Relaxed structures: Fd-3m YNi2(100) on Fd-3m C(100)

1 cell of YNi2(100) on 4 of C(100), with [011] along [011]; the film is strained by +0.2% and +0.2% in the plane and −0.1% along its normal. The learned potential PET-MAD placed the film on the substrate, for up to three pairs of terminations. DFT then relaxed up to 6 Å on each side of the interface, with the rest of the substrate held and the rest of the film rigid, and the same atoms of each slab alone.

The interface (64 C, 8 H, 14 Ni and 7 Y atoms), relaxed in r2SCAN+rVV10:
93
Lattice="5.0329 0 0 0 5.0329 0 0 0 40.32" pbc="T T F"
H 2.271 1.26 6.911
H 4.787 1.26 6.911
H 2.271 3.776 6.911
H 4.787 3.776 6.911
H 1.155 1.256 7.676
H 3.671 1.256 7.676
H 1.155 3.772 7.676
H 3.671 3.772 7.676
C 0.148 1.259 7.928
C 2.665 1.259 7.928
C 0.148 3.776 7.928
C 2.665 3.776 7.928
C 2.511 0.001 8.763
C 5.028 0.001 8.763
C 2.511 2.517 8.763
C 5.028 2.517 8.763
C 1.256 0 9.662
C 3.773 0 9.662
C 1.256 2.517 9.662
C 3.773 2.517 9.662
C 1.259 1.258 10.546
C 3.775 1.258 10.546
C 1.259 3.775 10.546
C 3.775 3.775 10.546
C 0 1.258 11.434
C 2.516 1.258 11.434
C 0 3.774 11.434
C 2.516 3.774 11.434
C 0 0 12.319
C 2.517 0 12.319
C 0 2.517 12.319
C 2.517 2.517 12.319
C 1.258 0 13.209
C 3.775 0 13.209
C 1.258 2.517 13.209
C 3.775 2.517 13.209
C 1.258 1.258 14.099
C 3.775 1.258 14.099
C 1.258 3.775 14.099
C 3.775 3.775 14.099
C 0 1.258 14.989
C 2.517 1.258 14.989
C 0 3.775 14.989
C 2.517 3.775 14.989
C 0 0 15.878
C 2.517 0 15.878
C 0 2.517 15.878
C 2.517 2.517 15.878
C 1.258 0 16.768
C 3.775 0 16.768
C 1.258 2.517 16.768
C 3.775 2.517 16.768
C 1.269 1.259 17.657
C 3.764 1.259 17.654
C 1.269 3.774 17.656
C 3.766 3.775 17.658
C 5.032 1.262 18.494
C 0.002 3.771 18.496
C 2.518 1.266 18.601
C 2.517 3.773 18.604
C 0.001 0.001 19.343
C 0.001 2.516 19.346
C 2.519 0.005 19.52
C 2.517 2.518 19.54
C 1.154 5.031 20.335
C 3.883 5.032 20.337
C 1.167 2.513 20.354
C 3.867 2.516 20.354
C 0.792 1.277 21.168
C 4.242 1.28 21.168
C 0.793 3.75 21.167
C 4.243 3.752 21.168
Y 2.517 5.031 22.392
Ni 0.001 1.22 23.078
Ni 0.001 3.81 23.078
Y 2.518 2.515 23.996
Ni 1.247 5.032 24.893
Ni 3.788 5.032 24.893
Y 0.002 2.515 25.707
Ni 2.518 1.272 26.628
Ni 2.518 3.759 26.628
Y 0.002 5.032 27.51
Ni 1.26 2.516 28.391
Ni 3.776 2.515 28.388
Y 2.519 0 29.281
Ni 0.002 1.275 30.156
Ni 0.002 3.753 30.156
Y 2.518 2.517 31.054
Ni 1.233 0 31.847
Ni 3.801 0.001 31.847
Y 0 2.52 33.102
Ni 2.516 1.282 33.416
Ni 2.515 3.755 33.416

The strained slab of Fd-3m YNi2(100) alone (14 Ni and 7 Y atoms), relaxed in r2SCAN+rVV10:
21
Lattice="5.0329 0 0 0 5.0329 0 0 0 25.6" pbc="T T F"
Y 2.469 0.004 7.182
Ni 5.004 1.293 8.202
Ni 5.003 3.748 8.203
Y 2.494 2.521 9.073
Ni 1.252 0.005 9.837
Ni 3.719 0.004 9.834
Y 5.023 2.519 10.795
Ni 2.507 1.252 11.666
Ni 2.506 3.789 11.666
Y 5.024 0.002 12.539
Ni 1.256 2.52 13.418
Ni 3.772 2.52 13.415
Y 2.515 0.004 14.308
Ni 5.031 1.279 15.183
Ni 5.031 3.758 15.183
Y 2.514 2.521 16.081
Ni 1.229 0.005 16.874
Ni 3.797 0.006 16.874
Y 5.029 2.525 18.129
Ni 2.512 1.287 18.443
Ni 2.511 3.76 18.443

The interface (64 C, 8 H, 14 Ni and 7 Y atoms), relaxed in r2SCAN+rVV10:
93
Lattice="5.0329 0 0 0 5.0329 0 0 0 40.32" pbc="T T F"
H 2.271 1.26 6.625
H 4.787 1.26 6.625
H 2.271 3.776 6.625
H 4.787 3.776 6.625
H 1.155 1.256 7.39
H 3.671 1.256 7.39
H 1.155 3.772 7.39
H 3.671 3.772 7.39
C 0.148 1.259 7.642
C 2.665 1.259 7.642
C 0.148 3.776 7.642
C 2.665 3.776 7.642
C 2.511 0.001 8.477
C 5.028 0.001 8.477
C 2.511 2.517 8.477
C 5.028 2.517 8.477
C 1.256 0 9.376
C 3.773 0 9.376
C 1.256 2.517 9.376
C 3.773 2.517 9.376
C 1.259 1.258 10.259
C 3.775 1.258 10.259
C 1.259 3.775 10.259
C 3.775 3.775 10.259
C 0 1.258 11.147
C 2.516 1.258 11.147
C 0 3.774 11.147
C 2.516 3.774 11.147
C 0 0 12.033
C 2.517 0 12.033
C 0 2.517 12.033
C 2.517 2.517 12.033
C 1.258 0 12.923
C 3.775 0 12.923
C 1.258 2.517 12.923
C 3.775 2.517 12.923
C 1.258 1.258 13.813
C 3.775 1.258 13.813
C 1.258 3.775 13.813
C 3.775 3.775 13.813
C 0 1.258 14.702
C 2.517 1.258 14.702
C 0 3.775 14.702
C 2.517 3.775 14.702
C 0 0 15.592
C 2.517 0 15.592
C 0 2.517 15.592
C 2.517 2.517 15.592
C 1.258 0 16.482
C 3.775 0 16.482
C 1.258 2.517 16.482
C 3.775 2.517 16.482
C 1.256 1.258 17.371
C 3.777 1.258 17.368
C 1.255 3.775 17.368
C 3.779 3.775 17.369
C 2.518 1.26 18.239
C 2.516 3.774 18.237
C 5.032 1.26 18.279
C 0.001 3.777 18.282
C 2.517 0 19.102
C 2.516 2.517 19.105
C 5.032 0.003 19.177
C 5.031 2.517 19.179
C 1.3 0.003 20.048
C 3.732 5.031 20.049
C 1.301 2.519 20.059
C 3.73 2.515 20.06
C 1.42 1.265 20.895
C 3.61 1.261 20.894
C 1.419 3.773 20.895
C 3.606 3.768 20.895
Ni 5.03 1.369 22.322
Ni 5.03 3.664 22.323
Y 2.514 0.001 22.712
Ni 1.292 2.516 24.07
Ni 3.736 2.516 24.071
Y 5.031 5.032 24.79
Ni 2.515 1.224 25.742
Ni 2.515 3.808 25.742
Y 5.032 2.516 26.59
Ni 1.257 0 27.502
Ni 3.773 5.032 27.499
Y 2.516 2.515 28.387
Ni 0 1.257 29.265
Ni 0 3.769 29.267
Y 2.517 0 30.121
Ni 1.232 2.514 31.07
Ni 3.801 2.514 31.071
Y 0 0 31.854
Ni 2.517 1.235 32.702
Ni 2.518 3.787 32.7
Y 5.03 2.515 33.741

The strained slab of Fd-3m YNi2(100) alone (14 Ni and 7 Y atoms), relaxed in r2SCAN+rVV10:
21
Lattice="5.0329 0 0 0 5.0329 0 0 0 25.6" pbc="T T F"
Ni 5.031 1.262 7.161
Ni 5.031 3.772 7.161
Y 2.515 0 7.438
Ni 1.287 2.517 8.726
Ni 3.743 2.517 8.726
Y 5.031 0.001 9.519
Ni 2.515 1.261 10.422
Ni 2.514 3.773 10.422
Y 5.031 2.517 11.326
Ni 1.256 0.001 12.196
Ni 3.772 0 12.193
Y 2.515 2.517 13.081
Ni 5.032 1.258 13.959
Ni 5.032 3.77 13.961
Y 2.516 0.001 14.815
Ni 1.231 2.515 15.764
Ni 3.801 2.515 15.765
Y 5.032 0.001 16.548
Ni 2.516 1.236 17.396
Ni 2.517 3.788 17.394
Y 5.029 2.516 18.435
